Relaxed point defects in OsZn15C16O48 (R-3)

Each is one defect in a periodic cell, named by the atoms that it adds and removes. Nearby atoms may have rearranged, and its site needn't be the most stable one. Unless it was free, the lattice is the bulk crystal's, which may come from another functional.

Zn in place of one O atom (C16O47OsZn16, charge +1, atomic moments summing to 0.7 μB), loosely relaxed in r2SCAN:
80
Lattice="-4.6593 -8.0701 0 -9.3186 0 0 -4.6593 -2.69 -9.9439" pbc="T T T"
Zn -9.313 -2.715 -9.04
O -8.338 -9.349 -8.788
O -13.338 -4.298 -8.779
O -6.439 -2.448 -8.788
C -11.641 -9.355 -8.659
O -15.666 -8.334 -8.71
O -10.979 -8.264 -8.717
O -8.69 -6.59 -8.723
O -13.329 -6.514 -8.695
C -13.995 -5.411 -8.733
O -10.568 -5.358 -8.73
O -5.964 -5.415 -8.713
C -16.378 -9.399 -8.647
C -9.293 -5.466 -8.621
O -12.924 -9.3 -8.484
O -11.145 -2.468 -8.458
O -8.586 -4.399 -8.432
Zn -9.34 -8.093 -7.433
Zn -14.002 -8.001 -7.367
Zn -11.723 -4.108 -7.415
Zn -6.905 -4.092 -7.372
O -10.011 -9.673 -6.274
O -10.357 -6.717 -6.255
O -7.623 -7.886 -6.25
O -12.284 -7.85 -6.162
C -7.003 -6.762 -6.201
O -15.028 -6.741 -6.188
C -11.641 -6.74 -6.213
O -12.307 -5.629 -6.226
O -7.641 -5.65 -6.174
O -5.286 -3.836 -6.24
O -12.709 -2.681 -6.224
C -4.671 -2.695 -6.245
O -14.596 -9.639 -6.132
O -9.992 -3.802 -6.149
C -9.32 -2.703 -6.133
O -8.03 -2.732 -6.147
Zn -13.982 -5.417 -4.997
Zn -9.31 -5.378 -4.993
Zn -11.635 -1.369 -4.986
Zn -7.022 -1.359 -4.959
C -9.321 -8.075 -3.858
O -8.645 -6.987 -3.86
O -10.61 -8.053 -3.807
O -10.972 -5.159 -3.78
O -3.591 -4.084 -3.823
C -11.615 -4.048 -3.774
O -6.343 -2.932 -3.775
O -4.052 -1.152 -3.834
C -13.997 -8.093 -3.696
O -5.962 -8.1 -3.714
O -13.369 -6.961 -3.718
O -6.335 -5.159 -3.737
O -8.274 -4.052 -3.685
C -6.992 -4.049 -3.732
O -11.007 -2.922 -3.707
O -8.672 -1.125 -3.666
Zn -4.631 -2.838 -2.686
Zn -11.745 -6.655 -2.562
Zn -6.98 -6.708 -2.531
Zn -9.29 -2.705 -2.454
O -7.688 -8.349 -1.488
O -10.017 -6.5 -1.48
C -6.947 -1.273 -1.373
C -9.339 -5.415 -1.32
O -12.724 -5.339 -1.283
C -4.691 -5.331 -1.264
O -5.345 -4.214 -1.313
O -3.078 -2.487 -1.299
O -7.539 -2.41 -1.254
C -2.392 -1.392 -1.341
Zn -5.078 -0.544 -1.318
O -12.295 -8.249 -1.203
O -5.363 -6.433 -1.211
O -8.055 -5.451 -1.233
O -9.958 -4.281 -1.242
O -10.43 -1.427 -1.207
Os -4.706 -8.071 -0.051
Zn -11.648 -4.064 -0.017
Zn -7.007 -4.012 -0.023

Zn in place of one O atom (C16O47OsZn16, charge -1, atomic moments summing to 0.7 μB), loosely relaxed in r2SCAN:
80
Lattice="-4.6593 -8.0701 0 -9.3186 0 0 -4.6593 -2.69 -9.9439" pbc="T T T"
Zn -9.317 -2.714 -9.318
O -8.306 -9.302 -8.811
O -11.011 -8.256 -8.755
O -8.689 -6.548 -8.76
O -10.575 -5.337 -8.755
O -6.427 -2.433 -8.758
C -16.346 -9.354 -8.663
C -11.662 -9.356 -8.679
O -15.656 -8.269 -8.697
O -13.334 -6.489 -8.674
C -13.992 -5.383 -8.709
C -9.296 -5.426 -8.653
O -5.962 -5.378 -8.692
O -13.328 -4.272 -8.749
O -12.95 -9.332 -8.534
O -8.608 -4.349 -8.467
O -11.096 -2.415 -8.5
Zn -9.347 -8.081 -7.467
Zn -14.014 -8.029 -7.377
Zn -11.663 -4.067 -7.417
Zn -6.947 -4.038 -7.364
O -10.022 -9.693 -6.404
O -10.367 -6.683 -6.378
O -7.625 -7.857 -6.321
O -12.286 -7.829 -6.253
C -11.647 -6.719 -6.285
O -12.713 -2.682 -6.31
C -4.673 -2.701 -6.318
O -15.031 -6.728 -6.203
C -7.007 -6.741 -6.239
O -12.305 -5.604 -6.233
O -7.648 -5.629 -6.188
O -5.297 -3.839 -6.239
O -14.636 -9.645 -6.12
O -9.962 -3.816 -6.15
C -9.33 -2.698 -6.125
O -8.036 -2.682 -6.137
Zn -7.066 -9.384 -4.961
Zn -13.986 -5.415 -4.996
Zn -11.584 -9.374 -4.949
Zn -9.284 -5.595 -4.896
O -10.668 -7.955 -3.965
O -4.096 -1.265 -3.992
O -12.877 -4.112 -3.853
O -13.382 -6.962 -3.753
O -10.936 -5.167 -3.766
O -6.331 -5.166 -3.752
C -11.585 -4.062 -3.788
O -6.355 -2.94 -3.772
C -14.004 -8.097 -3.716
O -5.965 -8.109 -3.711
O -8.598 -7.039 -3.721
O -8.275 -4.074 -3.691
C -6.992 -4.057 -3.739
O -10.99 -2.933 -3.726
O -8.671 -1.123 -3.69
C -9.369 -8.173 -3.421
Zn -4.543 -2.765 -2.769
Zn -11.673 -6.755 -2.643
Zn -7.06 -6.719 -2.52
Zn -9.271 -2.694 -2.499
Zn -5.132 -0.562 -1.572
O -5.295 -4.18 -1.366
O -7.511 -8.286 -1.266
O -10.082 -6.394 -1.294
O -12.694 -5.338 -1.333
C -9.362 -5.344 -1.25
C -4.66 -5.311 -1.309
O -3.004 -2.443 -1.277
C -2.296 -1.355 -1.265
C -6.972 -1.291 -1.317
O -12.317 -8.252 -1.207
O -5.347 -6.404 -1.229
O -8.073 -5.4 -1.191
O -9.945 -4.184 -1.23
O -7.602 -2.415 -1.189
O -10.322 -1.443 -1.199
Zn -11.643 -4.027 -0.054
Zn -6.992 -3.999 -0.061
Os -4.692 -8.051 -0.033

Zn in place of one O atom (C16O47OsZn16, charge -3, atomic moments summing to 0.7 μB), loosely relaxed in r2SCAN:
80
Lattice="-4.6593 -8.0701 0 -9.3186 0 0 -4.6593 -2.69 -9.9439" pbc="T T T"
Os -9.324 -10.738 -9.914
Zn -9.349 -2.77 -9.517
O -8.304 -9.279 -8.776
C -11.705 -9.386 -8.663
O -11.051 -8.283 -8.736
O -15.657 -8.241 -8.699
O -8.689 -6.548 -8.72
C -13.976 -5.384 -8.666
O -10.59 -5.361 -8.708
O -13.307 -4.279 -8.706
O -6.46 -2.462 -8.738
C -16.341 -9.338 -8.621
O -13.318 -6.494 -8.644
C -9.307 -5.429 -8.587
O -5.943 -5.378 -8.642
O -12.99 -9.383 -8.534
O -11.079 -2.374 -8.432
O -8.659 -4.354 -8.347
Zn -9.368 -8.082 -7.476
Zn -14.019 -8.049 -7.413
Zn -11.629 -4.055 -7.433
Zn -6.966 -4.022 -7.368
O -10.039 -9.71 -6.441
O -10.373 -6.676 -6.383
O -12.29 -7.821 -6.262
O -7.621 -7.84 -6.339
C -11.654 -6.71 -6.285
O -5.294 -3.852 -6.263
O -12.721 -2.684 -6.314
C -4.679 -2.71 -6.339
O -15.022 -6.725 -6.206
C -7 -6.729 -6.234
O -12.302 -5.592 -6.219
O -7.635 -5.617 -6.154
O -14.649 -9.632 -6.112
O -9.984 -3.8 -6.099
C -9.342 -2.686 -6.11
O -8.054 -2.669 -6.136
Zn -7.063 -9.371 -4.951
Zn -4.676 -5.407 -4.977
Zn -11.548 -9.337 -4.93
Zn -9.313 -5.603 -4.87
O -4.128 -1.189 -4.134
O -10.663 -7.875 -4.004
O -3.575 -4.083 -3.868
O -6.369 -2.973 -3.927
C -13.988 -8.087 -3.764
O -5.947 -8.087 -3.766
O -13.357 -6.957 -3.774
O -10.961 -5.149 -3.751
C -7.008 -4.069 -3.804
C -11.601 -4.044 -3.784
O -8.666 -1.119 -3.752
O -8.589 -6.997 -3.704
O -6.337 -5.179 -3.745
O -8.294 -4.092 -3.7
O -11.005 -2.912 -3.707
C -9.363 -8.151 -3.443
Zn -4.552 -2.719 -2.792
Zn -11.65 -6.815 -2.578
Zn -7.068 -6.709 -2.495
Zn -9.238 -2.698 -2.501
Zn -5.187 -0.785 -1.627
C -7.061 -1.273 -1.476
O -7.372 -8.319 -1.383
O -10.085 -6.318 -1.363
O -12.704 -5.365 -1.302
C -9.361 -5.299 -1.262
O -12.407 -8.236 -1.223
O -5.333 -6.489 -1.236
O -8.066 -5.381 -1.182
C -4.675 -5.37 -1.243
O -5.325 -4.268 -1.229
O -9.915 -4.126 -1.192
O -7.663 -2.408 -1.18
O -10.181 -1.448 -1.19
C -2.167 -1.371 -1.249
O -2.844 -2.458 -1.148
Zn -6.996 -3.964 -0.084
Zn -11.642 -4.04 -0.046

Os in place of one O atom (C16O47Os2Zn15, charge +2, atomic moments summing to 1.9 μB), loosely relaxed in r2SCAN:
80
Lattice="-4.6593 -8.0701 0 -9.3186 0 0 -4.6593 -2.69 -9.9439" pbc="T T T"
Zn -11.669 -6.687 -9.911
Zn -6.998 -6.691 -9.909
Os -13.958 -2.715 -9.928
Zn -9.43 -2.678 -9.614
O -6.416 -2.495 -8.854
O -8.326 -9.369 -8.777
O -13.325 -4.276 -8.774
C -16.344 -9.388 -8.667
O -12.955 -9.398 -8.667
C -11.669 -9.402 -8.74
O -15.701 -8.287 -8.674
O -11.01 -8.312 -8.706
O -13.351 -6.493 -8.672
O -8.697 -6.51 -8.693
C -14.009 -5.398 -8.715
O -10.623 -5.371 -8.68
O -5.967 -5.369 -8.696
C -9.334 -5.392 -8.631
O -11.076 -2.44 -8.553
O -8.693 -4.279 -8.529
Zn -13.998 -8.061 -7.43
Zn -9.339 -8.067 -7.429
Zn -11.672 -4.057 -7.413
Zn -6.993 -4.058 -7.413
O -10.013 -9.67 -6.305
O -7.642 -7.852 -6.26
O -5.293 -3.835 -6.292
O -12.709 -2.675 -6.268
C -4.675 -2.699 -6.28
O -14.606 -9.625 -6.181
O -12.316 -7.854 -6.187
C -11.65 -6.75 -6.203
O -10.364 -6.777 -6.165
O -15.031 -6.747 -6.226
C -7.006 -6.739 -6.23
O -12.281 -5.632 -6.245
O -7.634 -5.617 -6.204
O -10.013 -3.785 -6.16
C -9.334 -2.692 -6.197
O -8.052 -2.713 -6.242
Zn -11.699 -9.41 -5.06
Zn -13.978 -5.461 -5.082
Zn -9.335 -5.364 -5.054
Zn -16.244 -9.411 -5.026
O -8.61 -9.113 -3.978
O -6.423 -2.914 -3.951
O -12.891 -4.158 -3.893
O -8.652 -6.845 -3.79
C -11.601 -4.064 -3.758
O -8.327 -4.055 -3.759
C -7.058 -4.028 -3.835
C -13.95 -8.056 -3.684
O -5.914 -8.061 -3.707
C -9.211 -7.985 -3.733
O -13.311 -6.932 -3.689
O -10.926 -5.153 -3.722
O -6.331 -5.104 -3.744
O -11.052 -2.912 -3.659
O -8.628 -1.1 -3.657
O -10.561 -8.108 -3.52
Zn -4.81 -3.251 -2.799
Zn -6.97 -6.595 -2.556
Zn -11.656 -6.63 -2.452
Zn -9.284 -2.683 -2.508
Os -4.968 -1.048 -1.935
O -7.586 -8.196 -1.471
C -6.852 -1.272 -1.261
O -5.286 -6.547 -1.165
O -9.992 -6.386 -1.219
C -4.648 -5.409 -1.175
O -12.691 -5.346 -1.213
C -9.327 -5.293 -1.229
O -8.035 -5.3 -1.237
O -5.356 -4.342 -1.212
O -9.96 -4.154 -1.214
O -7.483 -2.39 -1.226
O -10.393 -1.392 -1.157
C -2.353 -1.257 -1.23
O -12.222 -8.232 -1.114
O -3.165 -2.247 -1.067

Os in place of one O atom (C16O47Os2Zn15, charge -2), loosely relaxed in r2SCAN:
80
Lattice="-4.6593 -8.0701 0 -9.3186 0 0 -4.6593 -2.69 -9.9439" pbc="T T T"
Os -4.695 -2.698 -9.902
O -13.297 -6.483 -8.953
O -15.722 -8.304 -8.93
C -16.348 -9.408 -8.798
O -8.645 -6.499 -8.759
C -13.948 -5.39 -8.785
O -10.572 -5.37 -8.793
C -9.292 -5.381 -8.758
O -12.98 -9.441 -8.745
C -11.686 -9.411 -8.67
O -8.313 -9.376 -8.742
O -5.909 -5.438 -8.671
O -13.295 -4.28 -8.745
O -8.64 -4.268 -8.731
O -6.406 -2.468 -8.689
O -11.025 -2.445 -8.733
O -11.072 -8.285 -8.597
Zn -14.066 -8.035 -7.858
Zn -11.578 -3.964 -7.482
Zn -9.215 -8 -7.411
Zn -7.011 -4.173 -7.389
O -12.11 -5.551 -6.472
O -9.865 -3.937 -6.261
O -5.337 -3.691 -6.316
O -12.705 -2.635 -6.268
C -4.672 -2.586 -6.285
O -9.973 -9.547 -6.225
O -10.19 -6.676 -6.239
C -11.479 -6.613 -6.185
O -7.466 -5.706 -6.166
C -9.294 -2.773 -6.214
O -7.998 -2.714 -6.236
O -10.007 -1.731 -6.191
O -7.68 -7.925 -6.147
C -6.802 -6.898 -5.977
O -12.147 -7.648 -5.82
Os -14.288 -7.211 -5.643
Zn -9.129 -5.438 -5.015
Zn -6.96 -9.332 -4.925
Zn -4.734 -5.008 -4.928
Zn -7.061 -1.354 -4.934
C -14.148 -8.162 -3.84
O -11.065 -5.206 -3.795
C -11.644 -4.064 -3.76
O -10.985 -2.972 -3.778
O -10.626 -8.073 -3.655
C -9.343 -8.077 -3.678
O -8.685 -6.97 -3.677
O -8.322 -4.024 -3.728
O -3.625 -3.984 -3.704
O -6.371 -2.915 -3.743
O -8.69 -1.211 -3.736
O -4.058 -1.133 -3.7
C -7.04 -4.026 -3.646
O -6.381 -5.106 -3.504
O -13.55 -7.009 -3.424
O -6.075 -8.382 -3.309
Zn -11.782 -6.769 -2.564
Zn -6.94 -6.806 -2.505
Zn -4.692 -2.665 -2.506
Zn -9.366 -2.609 -2.514
O -10.012 -6.503 -1.301
O -12.724 -5.388 -1.267
C -9.349 -5.398 -1.317
O -8.064 -5.417 -1.275
O -9.99 -4.272 -1.35
O -7.643 -2.472 -1.276
O -3.023 -2.494 -1.284
O -5.714 -1.347 -1.262
O -7.665 -8.328 -1.161
C -4.687 -5.35 -1.191
O -5.301 -4.21 -1.235
C -7.007 -1.358 -1.231
C -2.379 -1.377 -1.16
O -12.285 -8.302 -1.145
O -5.399 -6.408 -1.033
O -10.425 -1.45 -1.01
Zn -6.95 -4.063 -0.059
Zn -11.655 -4.003 -0.09
Zn -9.35 -8.071 -0.041

Os in place of one O atom (C16O47Os2Zn15, charge -4), loosely relaxed in r2SCAN:
80
Lattice="-4.6593 -8.0701 0 -9.3186 0 0 -4.6593 -2.69 -9.9439" pbc="T T T"
Os -4.732 -2.685 -9.879
Zn -9.411 -2.804 -9.345
O -8.331 -9.301 -8.77
O -6.552 -2.471 -8.758
C -11.755 -9.375 -8.655
O -15.681 -8.254 -8.676
O -11.075 -8.295 -8.736
O -8.715 -6.574 -8.745
C -13.989 -5.404 -8.669
O -10.608 -5.377 -8.711
O -13.329 -4.295 -8.738
C -16.375 -9.346 -8.588
O -13.322 -6.503 -8.625
C -9.326 -5.461 -8.58
O -5.956 -5.405 -8.641
O -13.04 -9.345 -8.498
O -8.682 -4.397 -8.286
O -11.115 -2.373 -8.337
Zn -9.39 -8.099 -7.455
Zn -14.047 -8.021 -7.384
Zn -11.67 -4.093 -7.446
Zn -6.956 -4.044 -7.382
O -10.056 -9.76 -6.497
O -10.403 -6.629 -6.477
O -7.62 -7.832 -6.375
C -4.681 -2.746 -6.364
O -12.302 -7.806 -6.287
C -11.673 -6.696 -6.314
O -5.296 -3.892 -6.273
O -12.729 -2.724 -6.317
O -15.032 -6.714 -6.178
C -7.014 -6.721 -6.236
O -12.326 -5.58 -6.195
O -8.064 -2.689 -6.151
O -14.643 -9.641 -6.081
O -7.651 -5.612 -6.15
O -10.007 -3.806 -6.057
C -9.347 -2.705 -6.088
Zn -11.53 -9.376 -4.948
Zn -6.984 -9.394 -4.941
Zn -9.367 -5.592 -4.862
Zn -4.655 -5.373 -4.919
O -10.556 -7.857 -4.29
O -4.063 -1.173 -4.288
O -6.364 -3.003 -3.989
C -13.933 -8.072 -3.776
O -5.891 -8.076 -3.755
O -8.539 -6.983 -3.77
O -13.298 -6.949 -3.785
O -6.341 -5.19 -3.751
C -7.017 -4.083 -3.826
O -8.618 -1.11 -3.795
O -11.005 -5.158 -3.687
O -8.296 -4.089 -3.711
C -11.626 -4.033 -3.684
O -3.605 -4.036 -3.739
C -9.336 -8.181 -3.622
O -10.992 -2.921 -3.631
Zn -11.537 -7.002 -2.586
Zn -4.692 -2.656 -2.63
Zn -7.043 -6.714 -2.512
Zn -9.125 -2.61 -2.428
Os -5.149 -0.566 -1.662
O -7.549 -8.417 -1.542
O -12.561 -8.198 -1.265
O -12.694 -5.412 -1.265
C -4.654 -5.399 -1.261
O -5.301 -4.296 -1.299
O -7.528 -2.364 -1.281
C -2.24 -1.413 -1.276
C -6.907 -1.105 -1.328
O -5.343 -6.507 -1.236
O -9.996 -6.28 -1.199
C -9.27 -5.264 -1.201
O -7.969 -5.337 -1.199
O -9.835 -4.089 -1.168
O -10.255 -1.375 -1.242
O -2.851 -2.504 -1.061
Zn -6.951 -3.865 -0.153
Zn -11.611 -4.114 -0.069

Os in place of one O atom (C16O47Os2Zn15, charge +1, atomic moments summing to 1 μB), loosely relaxed in r2SCAN:
80
Lattice="-4.6593 -8.0701 0 -9.3186 0 0 -4.6593 -2.69 -9.9439" pbc="T T T"
Zn -11.678 -6.671 -9.925
Zn -6.997 -6.683 -9.915
Zn -9.426 -2.684 -9.58
O -6.391 -2.493 -8.866
O -8.33 -9.359 -8.797
O -13.306 -4.295 -8.754
C -16.352 -9.384 -8.667
O -12.938 -9.407 -8.654
C -11.652 -9.405 -8.746
O -15.704 -8.284 -8.673
O -11.003 -8.309 -8.714
O -13.343 -6.508 -8.651
O -8.693 -6.514 -8.673
C -13.993 -5.403 -8.695
O -10.619 -5.378 -8.654
O -5.953 -5.376 -8.676
C -9.331 -5.397 -8.598
O -8.695 -4.287 -8.476
O -11.088 -2.435 -8.539
Zn -13.998 -8.068 -7.423
Zn -9.34 -8.063 -7.431
Zn -11.671 -4.059 -7.412
Zn -6.98 -4.049 -7.415
O -10.025 -9.675 -6.34
O -7.638 -7.842 -6.274
O -5.286 -3.835 -6.303
O -12.712 -2.667 -6.272
C -4.676 -2.695 -6.296
O -14.623 -9.625 -6.185
O -12.304 -7.855 -6.189
O -10.362 -6.766 -6.154
O -15.029 -6.734 -6.227
C -11.649 -6.745 -6.193
C -7.005 -6.728 -6.231
O -12.283 -5.628 -6.226
O -7.635 -5.607 -6.193
C -9.338 -2.687 -6.185
O -8.057 -2.702 -6.232
O -10.015 -3.782 -6.135
Zn -13.986 -5.437 -5.057
Zn -16.269 -9.404 -5.003
Zn -11.676 -9.391 -5.015
Zn -9.342 -5.364 -5.008
O -8.681 -9.095 -4.054
O -6.41 -2.942 -4.002
O -3.6 -4.125 -3.86
O -5.911 -8.063 -3.759
O -8.647 -6.838 -3.768
O -6.336 -5.124 -3.754
C -7.049 -4.04 -3.849
C -13.949 -8.063 -3.731
C -9.234 -7.978 -3.711
O -13.311 -6.938 -3.728
O -10.96 -5.138 -3.708
O -8.322 -4.058 -3.746
C -11.625 -4.043 -3.736
O -8.634 -1.11 -3.707
O -11.059 -2.898 -3.64
O -10.583 -8.049 -3.507
Zn -4.814 -3.144 -2.76
Zn -6.967 -6.601 -2.56
Zn -9.237 -2.693 -2.469
Zn -11.685 -6.644 -2.432
Os -5.006 -0.986 -1.847
O -7.507 -8.261 -1.602
C -6.848 -1.324 -1.369
C -2.305 -1.292 -1.256
O -12.292 -8.276 -1.231
O -5.286 -6.533 -1.197
O -10.008 -6.393 -1.212
C -4.657 -5.397 -1.187
O -12.696 -5.331 -1.22
C -9.331 -5.312 -1.22
O -8.039 -5.333 -1.224
O -5.363 -4.331 -1.208
O -9.953 -4.168 -1.202
O -7.526 -2.432 -1.22
O -10.334 -1.435 -1.164
O -3.101 -2.267 -0.991
Os -9.279 -0.036 -0.037

Os in place of one O atom (C16O47Os2Zn15, charge -3, atomic moments summing to 0.8 μB), loosely relaxed in r2SCAN:
80
Lattice="-4.6593 -8.0701 0 -9.3186 0 0 -4.6593 -2.69 -9.9439" pbc="T T T"
Os -4.698 -2.696 -9.896
Zn -9.393 -2.737 -9.382
O -8.324 -9.31 -8.764
O -6.517 -2.466 -8.79
C -11.725 -9.373 -8.685
O -15.674 -8.269 -8.66
O -11.052 -8.288 -8.75
O -8.701 -6.548 -8.732
C -13.972 -5.403 -8.669
O -10.595 -5.352 -8.723
O -13.302 -4.3 -8.728
C -16.368 -9.36 -8.601
O -13.314 -6.511 -8.638
C -9.313 -5.429 -8.605
O -5.937 -5.4 -8.642
O -13.014 -9.339 -8.534
O -8.658 -4.355 -8.358
O -11.107 -2.4 -8.402
Zn -9.382 -8.079 -7.467
Zn -14.029 -8.027 -7.373
Zn -11.665 -4.077 -7.419
Zn -6.954 -4.038 -7.384
O -10.057 -9.727 -6.47
O -10.391 -6.636 -6.443
O -12.293 -7.809 -6.282
O -7.636 -7.83 -6.333
C -11.664 -6.697 -6.301
O -5.291 -3.867 -6.278
O -12.729 -2.687 -6.286
C -4.686 -2.719 -6.345
O -15.039 -6.71 -6.19
C -7.019 -6.718 -6.231
O -12.321 -5.583 -6.196
O -7.654 -5.606 -6.166
O -8.067 -2.671 -6.162
O -14.66 -9.637 -6.109
O -10 -3.802 -6.082
C -9.351 -2.688 -6.109
Zn -7.051 -9.385 -4.929
Zn -11.552 -9.348 -4.938
Zn -9.359 -5.52 -4.886
Zn -4.669 -5.389 -4.938
O -8.806 -9.175 -4.195
O -10.654 -7.805 -4.173
O -6.362 -2.983 -3.972
C -13.965 -8.07 -3.775
O -5.927 -8.076 -3.772
O -13.336 -6.946 -3.773
O -6.353 -5.177 -3.754
C -7.017 -4.064 -3.822
O -3.613 -4.056 -3.765
O -8.647 -1.107 -3.783
O -8.612 -6.921 -3.724
O -10.996 -5.134 -3.684
O -8.298 -4.066 -3.713
C -11.631 -4.024 -3.701
O -11.022 -2.899 -3.66
C -9.401 -8.085 -3.591
Zn -4.673 -2.831 -2.592
Zn -11.564 -6.931 -2.534
Zn -7.046 -6.723 -2.52
Zn -9.128 -2.639 -2.445
Os -5.07 -0.724 -1.669
O -7.529 -8.467 -1.573
C -6.88 -1.153 -1.379
O -12.466 -8.21 -1.26
O -12.699 -5.42 -1.262
C -4.661 -5.43 -1.253
O -5.324 -4.334 -1.274
O -7.518 -2.373 -1.272
C -2.2 -1.451 -1.289
O -10.218 -1.391 -1.259
O -5.336 -6.541 -1.246
O -10.009 -6.327 -1.216
O -7.987 -5.371 -1.198
C -9.284 -5.299 -1.218
O -9.849 -4.13 -1.189
O -2.798 -2.544 -1.061
Zn -6.974 -3.896 -0.11
Zn -11.598 -4.121 -0.025

C in place of one O atom (C17O47OsZn15, charge -2), loosely relaxed in r2SCAN:
80
Lattice="-4.6593 -8.0701 0 -9.3186 0 0 -4.6593 -2.69 -9.9439" pbc="T T T"
Os -4.657 -2.701 -9.881
O -13.019 -9.438 -8.747
C -11.727 -9.42 -8.714
O -8.276 -9.351 -8.699
O -15.663 -8.26 -8.66
O -11.084 -8.302 -8.718
O -8.676 -6.529 -8.711
C -13.969 -5.417 -8.657
O -5.938 -5.403 -8.663
O -13.296 -4.316 -8.693
O -6.432 -2.474 -8.693
C -16.301 -9.388 -8.636
O -13.315 -6.526 -8.638
O -10.605 -5.428 -8.602
C -9.315 -5.403 -8.638
O -8.681 -4.298 -8.582
O -11.005 -2.419 -8.574
Zn -13.983 -8.09 -7.472
Zn -9.374 -8.069 -7.506
Zn -11.626 -4.028 -7.489
Zn -6.991 -4.048 -7.465
O -9.979 -9.66 -6.291
O -5.292 -3.824 -6.26
C -4.659 -2.698 -6.273
O -14.63 -9.631 -6.188
O -12.299 -7.84 -6.219
O -7.642 -7.838 -6.228
O -15.026 -6.724 -6.19
C -11.662 -6.722 -6.209
O -10.371 -6.722 -6.225
C -6.996 -6.725 -6.209
O -12.299 -5.601 -6.182
O -7.646 -5.609 -6.208
O -9.98 -3.793 -6.174
O -12.691 -2.694 -6.239
C -9.328 -2.683 -6.2
O -8.044 -2.679 -6.234
Zn -16.302 -9.413 -4.971
Zn -6.965 -1.348 -4.966
Zn -9.358 -5.385 -4.947
Zn -4.658 -5.349 -4.93
O -6.352 -2.962 -3.887
O -4.014 -1.093 -3.872
C -13.966 -8.055 -3.752
C -9.303 -8.053 -3.815
O -10.593 -8.022 -3.849
O -8.296 -4.058 -3.777
C -7.005 -4.051 -3.806
O -8.666 -1.102 -3.788
O -5.935 -8.06 -3.727
O -13.321 -6.941 -3.731
O -8.66 -6.931 -3.739
O -6.358 -5.176 -3.743
O -11.045 -5.14 -3.707
C -11.667 -4.015 -3.693
O -3.64 -3.978 -3.673
O -11.001 -2.904 -3.71
Zn -6.986 -6.713 -2.46
Zn -9.273 -2.667 -2.495
Zn -11.638 -6.884 -2.376
Zn -4.688 -2.612 -2.33
O -7.518 -8.305 -1.287
O -9.954 -6.42 -1.311
C -9.309 -5.322 -1.264
O -8.018 -5.347 -1.266
O -7.719 -2.506 -1.306
C -5.637 -1.339 -1.252
O -12.389 -8.298 -1.2
O -5.299 -6.542 -1.209
O -12.671 -5.414 -1.213
C -4.64 -5.427 -1.212
O -5.297 -4.336 -1.228
O -9.94 -4.201 -1.203
O -2.857 -2.477 -1.213
O -10.265 -1.383 -1.187
C -6.96 -1.367 -1.246
C -2.238 -1.354 -1.23
Zn -4.715 -0.066 -0.154
Zn -6.985 -3.917 -0.087
Zn -11.636 -4.047 -0.005

C in place of one O atom (C17O47OsZn15, charge -1, atomic moments summing to 0.6 μB), loosely relaxed in r2SCAN:
80
Lattice="-4.6593 -8.0701 0 -9.3186 0 0 -4.6593 -2.69 -9.9439" pbc="T T T"
Os -13.964 -2.692 -9.913
O -12.984 -9.452 -8.717
C -16.295 -9.391 -8.666
C -11.695 -9.423 -8.713
O -8.27 -9.359 -8.728
O -15.65 -8.272 -8.666
O -11.055 -8.303 -8.717
O -8.668 -6.528 -8.702
C -13.974 -5.41 -8.676
O -5.942 -5.398 -8.686
O -13.309 -4.302 -8.703
O -6.392 -2.475 -8.711
O -13.324 -6.522 -8.648
O -10.594 -5.409 -8.644
C -9.305 -5.404 -8.65
O -8.659 -4.298 -8.6
O -11.005 -2.432 -8.622
Zn -9.346 -8.069 -7.485
Zn -11.632 -4.04 -7.479
Zn -13.975 -8.086 -7.448
Zn -6.979 -4.052 -7.444
O -9.974 -9.655 -6.27
C -4.657 -2.695 -6.254
O -14.622 -9.64 -6.197
O -12.29 -7.842 -6.212
O -7.636 -7.842 -6.221
O -15.021 -6.725 -6.19
C -11.652 -6.722 -6.207
O -10.361 -6.723 -6.217
C -6.991 -6.727 -6.203
O -12.294 -5.605 -6.192
O -7.638 -5.61 -6.2
O -9.973 -3.801 -6.181
O -5.293 -3.818 -6.241
O -12.688 -2.69 -6.244
C -9.32 -2.691 -6.198
O -8.034 -2.689 -6.215
Zn -16.296 -9.414 -4.982
Zn -9.339 -5.374 -4.951
Zn -6.977 -1.343 -4.961
Zn -4.663 -5.358 -4.941
O -10.593 -8.04 -3.796
C -9.304 -8.047 -3.793
C -7.001 -4.046 -3.763
O -6.355 -2.945 -3.826
O -8.676 -1.115 -3.771
O -4.002 -1.088 -3.846
C -13.975 -8.067 -3.74
O -5.945 -8.071 -3.713
O -13.333 -6.948 -3.742
O -8.664 -6.927 -3.738
O -6.356 -5.168 -3.734
O -11.04 -5.14 -3.711
C -11.668 -4.012 -3.707
O -8.294 -4.048 -3.732
O -3.639 -3.984 -3.7
O -11 -2.909 -3.721
Zn -11.649 -6.761 -2.457
Zn -6.984 -6.729 -2.47
Zn -9.284 -2.685 -2.471
Zn -4.684 -2.58 -2.436
O -12.382 -8.291 -1.335
O -7.557 -8.303 -1.267
O -9.968 -6.479 -1.259
O -8.027 -5.387 -1.25
O -5.31 -4.276 -1.252
C -7.015 -1.357 -1.255
O -5.306 -6.494 -1.214
O -12.683 -5.374 -1.241
C -9.318 -5.376 -1.249
C -4.652 -5.375 -1.237
O -9.951 -4.252 -1.229
O -7.72 -2.483 -1.192
O -2.899 -2.478 -1.246
O -10.301 -1.378 -1.209
C -2.276 -1.356 -1.244
C -5.66 -1.341 -1.247
Zn -4.687 -0.1 -0.053
Zn -11.639 -4.045 -0.009
Zn -7 -3.998 -0.033
